Relaxed structures from a DFT study of InP (F-43m); in compression along [111]

They can include metastable forms, forms that only their symmetry keeps from distorting, and reference structures, such as a clean host or a free molecule. Many lattices were held, and may come from another functional.

The crystal (InP), relaxed in r2SCAN with its compressive strain held at 0.8% and its other strains free:
{"group": "R3m", "cell": {"a": 4.184, "c": 10.148}, "sites": [["In", "3a", 0, 0, 0.9994], ["P", "3a", 0, 0, 0.2506]]}

The crystal (InP), relaxed in r2SCAN with its compressive strain held at 2% and its other strains free:
{"group": "R3m", "cell": {"a": 4.196, "c": 10.025}, "sites": [["In", "3a", 0, 0, 0.9985], ["P", "3a", 0, 0, 0.2515]]}

The crystal (InP), relaxed in r2SCAN with its compressive strain held at 4% and its other strains free:
{"group": "R3m", "cell": {"a": 4.217, "c": 9.821}, "sites": [["In", "3a", 0, 0, 0.9969], ["P", "3a", 0, 0, 0.2531]]}

The crystal (InP), relaxed in r2SCAN with its compressive strain held at 6% and its other strains free:
{"group": "R3m", "cell": {"a": 4.239, "c": 9.616}, "sites": [["In", "3a", 0, 0, 0.9949], ["P", "3a", 0, 0, 0.2551]]}

The crystal (InP), relaxed in r2SCAN with its compressive strain held at 8% and its other strains free:
{"group": "R3m", "cell": {"a": 4.262, "c": 9.412}, "sites": [["In", "3a", 0, 0, 0.9928], ["P", "3a", 0, 0, 0.2572]]}

The crystal (InP), relaxed in r2SCAN with its compressive strain held at 10% and its other strains free:
{"group": "R3m", "cell": {"a": 4.286, "c": 9.207}, "sites": [["In", "3a", 0, 0, 0.9904], ["P", "3a", 0, 0, 0.2596]]}

The crystal (InP), relaxed in r2SCAN with its compressive strain held at 12% and its other strains free:
{"group": "R3m", "cell": {"a": 4.31, "c": 9.002}, "sites": [["In", "3a", 0, 0, 0.9878], ["P", "3a", 0, 0, 0.2622]]}

The crystal (InP), relaxed in r2SCAN with its compressive strain held at 14% and its other strains free:
{"group": "R3m", "cell": {"a": 4.336, "c": 8.798}, "sites": [["In", "3a", 0, 0, 0.9849], ["P", "3a", 0, 0, 0.2651]]}

The crystal (InP), relaxed in r2SCAN with its compressive strain held at 16% and its other strains free:
{"group": "R3m", "cell": {"a": 4.362, "c": 8.593}, "sites": [["In", "3a", 0, 0, 0.9817], ["P", "3a", 0, 0, 0.2683]]}

The crystal (InP), relaxed in r2SCAN with its compressive strain held at 18% and its other strains free:
{"group": "R3m", "cell": {"a": 4.391, "c": 8.389}, "sites": [["In", "3a", 0, 0, 0.9782], ["P", "3a", 0, 0, 0.2718]]}

The crystal (InP), relaxed in r2SCAN with its compressive strain held at 20% and its other strains free:
{"group": "R3m", "cell": {"a": 4.417, "c": 8.184}, "sites": [["In", "3a", 0, 0, 0.9743], ["P", "3a", 0, 0, 0.2757]]}

The crystal (InP), relaxed in r2SCAN with its compressive strain held at 26% and its other strains free:
{"group": "R3m", "cell": {"a": 4.514, "c": 7.57}, "sites": [["In", "3a", 0, 0, 0.9596], ["P", "3a", 0, 0, 0.2904]]}

The crystal (InP), relaxed in r2SCAN with its compressive strain held at 24% and its other strains free:
{"group": "R3m", "cell": {"a": 4.479, "c": 7.775}, "sites": [["In", "3a", 0, 0, 0.9649], ["P", "3a", 0, 0, 0.2851]]}

The crystal (InP), relaxed in r2SCAN with its compressive strain held at 23.08% and its other strains free:
{"group": "R3m", "cell": {"a": 4.465, "c": 7.869}, "sites": [["In", "3a", 0, 0, 0.9673], ["P", "3a", 0, 0, 0.2827]]}

The crystal (InP), relaxed in r2SCAN with its compressive strain held at 22% and its other strains free:
{"group": "R3m", "cell": {"a": 4.448, "c": 7.979}, "sites": [["In", "3a", 0, 0, 0.9699], ["P", "3a", 0, 0, 0.2801]]}

The crystal (InP), relaxed in PBEsol with its compressive strain held at 0.8% and its other strains free:
{"group": "R3m", "cell": {"a": 4.165, "c": 10.101}, "sites": [["In", "3a", 0, 0, 0.9994], ["P", "3a", 0, 0, 0.2506]]}

The crystal (InP), relaxed in PBEsol with its compressive strain held at 2% and its other strains free:
{"group": "R3m", "cell": {"a": 4.177, "c": 9.979}, "sites": [["In", "3a", 0, 0, 0.9985], ["P", "3a", 0, 0, 0.2515]]}

The crystal (InP), relaxed in PBEsol with its compressive strain held at 4% and its other strains free:
{"group": "R3m", "cell": {"a": 4.199, "c": 9.775}, "sites": [["In", "3a", 0, 0, 0.9968], ["P", "3a", 0, 0, 0.2532]]}

The crystal (InP), relaxed in PBEsol with its compressive strain held at 6% and its other strains free:
{"group": "R3m", "cell": {"a": 4.221, "c": 9.571}, "sites": [["In", "3a", 0, 0, 0.9948], ["P", "3a", 0, 0, 0.2552]]}

The crystal (InP), relaxed in PBEsol with its compressive strain held at 8% and its other strains free:
{"group": "R3m", "cell": {"a": 4.245, "c": 9.368}, "sites": [["In", "3a", 0, 0, 0.9926], ["P", "3a", 0, 0, 0.2574]]}

The crystal (InP), relaxed in PBEsol with its compressive strain held at 10% and its other strains free:
{"group": "R3m", "cell": {"a": 4.269, "c": 9.164}, "sites": [["In", "3a", 0, 0, 0.9901], ["P", "3a", 0, 0, 0.2599]]}

The crystal (InP), relaxed in PBEsol with its compressive strain held at 12% and its other strains free:
{"group": "R3m", "cell": {"a": 4.295, "c": 8.96}, "sites": [["In", "3a", 0, 0, 0.9874], ["P", "3a", 0, 0, 0.2626]]}

The crystal (InP), relaxed in PBEsol with its compressive strain held at 14% and its other strains free:
{"group": "R3m", "cell": {"a": 4.321, "c": 8.757}, "sites": [["In", "3a", 0, 0, 0.9844], ["P", "3a", 0, 0, 0.2656]]}

The crystal (InP), relaxed in PBEsol with its compressive strain held at 16% and its other strains free:
{"group": "R3m", "cell": {"a": 4.349, "c": 8.553}, "sites": [["In", "3a", 0, 0, 0.9809], ["P", "3a", 0, 0, 0.2691]]}

The crystal (InP), relaxed in PBEsol with its compressive strain held at 18% and its other strains free:
{"group": "R3m", "cell": {"a": 4.374, "c": 8.35}, "sites": [["In", "3a", 0, 0, 0.9773], ["P", "3a", 0, 0, 0.2727]]}

The crystal (InP), relaxed in PBEsol with its compressive strain held at 24% and its other strains free:
{"group": "R3m", "cell": {"a": 4.46, "c": 7.739}, "sites": [["In", "3a", 0, 0, 0.9616], ["P", "3a", 0, 0, 0.2884]]}

The crystal (InP), relaxed in PBEsol with its compressive strain held at 23% and its other strains free:
{"group": "R3m", "cell": {"a": 4.445, "c": 7.84}, "sites": [["In", "3a", 0, 0, 0.9655], ["P", "3a", 0, 0, 0.2845]]}

The crystal (InP), relaxed in PBEsol with its compressive strain held at 22% and its other strains free:
{"group": "R3m", "cell": {"a": 4.429, "c": 7.942}, "sites": [["In", "3a", 0, 0, 0.9679], ["P", "3a", 0, 0, 0.2821]]}

The crystal (InP), relaxed in PBEsol with its compressive strain held at 21.08% and its other strains free:
{"group": "R3m", "cell": {"a": 4.417, "c": 8.036}, "sites": [["In", "3a", 0, 0, 0.9704], ["P", "3a", 0, 0, 0.2796]]}

The crystal (InP), relaxed in PBEsol with its compressive strain held at 20% and its other strains free:
{"group": "R3m", "cell": {"a": 4.403, "c": 8.146}, "sites": [["In", "3a", 0, 0, 0.9729], ["P", "3a", 0, 0, 0.2771]]}

The crystal (InP), relaxed in RPBE with its compressive strain held at 0.8% and its other strains free:
{"group": "R3m", "cell": {"a": 4.262, "c": 10.338}, "sites": [["In", "3a", 0, 0, 0.9995], ["P", "3a", 0, 0, 0.2505]]}

The crystal (InP), relaxed in RPBE with its compressive strain held at 2% and its other strains free:
{"group": "R3m", "cell": {"a": 4.273, "c": 10.213}, "sites": [["In", "3a", 0, 0, 0.9987], ["P", "3a", 0, 0, 0.2513]]}

The crystal (InP), relaxed in RPBE with its compressive strain held at 4% and its other strains free:
{"group": "R3m", "cell": {"a": 4.293, "c": 10.004}, "sites": [["In", "3a", 0, 0, 0.9971], ["P", "3a", 0, 0, 0.2529]]}

The crystal (InP), relaxed in RPBE with its compressive strain held at 6% and its other strains free:
{"group": "R3m", "cell": {"a": 4.314, "c": 9.796}, "sites": [["In", "3a", 0, 0, 0.9954], ["P", "3a", 0, 0, 0.2546]]}

The crystal (InP), relaxed in RPBE with its compressive strain held at 8% and its other strains free:
{"group": "R3m", "cell": {"a": 4.337, "c": 9.587}, "sites": [["In", "3a", 0, 0, 0.9934], ["P", "3a", 0, 0, 0.2566]]}

The crystal (InP), relaxed in RPBE with its compressive strain held at 10% and its other strains free:
{"group": "R3m", "cell": {"a": 4.361, "c": 9.379}, "sites": [["In", "3a", 0, 0, 0.9911], ["P", "3a", 0, 0, 0.2589]]}

The crystal (InP), relaxed in RPBE with its compressive strain held at 12% and its other strains free:
{"group": "R3m", "cell": {"a": 4.386, "c": 9.17}, "sites": [["In", "3a", 0, 0, 0.9886], ["P", "3a", 0, 0, 0.2614]]}

The crystal (InP), relaxed in RPBE with its compressive strain held at 14% and its other strains free:
{"group": "R3m", "cell": {"a": 4.413, "c": 8.962}, "sites": [["In", "3a", 0, 0, 0.9858], ["P", "3a", 0, 0, 0.2642]]}

The crystal (InP), relaxed in RPBE with its compressive strain held at 16% and its other strains free:
{"group": "R3m", "cell": {"a": 4.441, "c": 8.754}, "sites": [["In", "3a", 0, 0, 0.9826], ["P", "3a", 0, 0, 0.2674]]}

The crystal (InP), relaxed in RPBE with its compressive strain held at 18% and its other strains free:
{"group": "R3m", "cell": {"a": 4.47, "c": 8.545}, "sites": [["In", "3a", 0, 0, 0.979], ["P", "3a", 0, 0, 0.271]]}

The crystal (InP), relaxed in RPBE with its compressive strain held at 20% and its other strains free:
{"group": "R3m", "cell": {"a": 4.498, "c": 8.337}, "sites": [["In", "3a", 0, 0, 0.9753], ["P", "3a", 0, 0, 0.2747]]}

The crystal (InP), relaxed in RPBE with its compressive strain held at 26% and its other strains free:
{"group": "R3m", "cell": {"a": 4.598, "c": 7.712}, "sites": [["In", "3a", 0, 0, 0.9593], ["P", "3a", 0, 0, 0.2907]]}

The crystal (InP), relaxed in RPBE with its compressive strain held at 25% and its other strains free:
{"group": "R3m", "cell": {"a": 4.581, "c": 7.816}, "sites": [["In", "3a", 0, 0, 0.9632], ["P", "3a", 0, 0, 0.2868]]}

The crystal (InP), relaxed in RPBE with its compressive strain held at 23.05% and its other strains free:
{"group": "R3m", "cell": {"a": 4.547, "c": 8.019}, "sites": [["In", "3a", 0, 0, 0.9683], ["P", "3a", 0, 0, 0.2817]]}

The crystal (InP), relaxed in RPBE with its compressive strain held at 24% and its other strains free:
{"group": "R3m", "cell": {"a": 4.563, "c": 7.92}, "sites": [["In", "3a", 0, 0, 0.9657], ["P", "3a", 0, 0, 0.2843]]}

The crystal (InP), relaxed in RPBE with its compressive strain held at 22% and its other strains free:
{"group": "R3m", "cell": {"a": 4.53, "c": 8.128}, "sites": [["In", "3a", 0, 0, 0.9708], ["P", "3a", 0, 0, 0.2792]]}
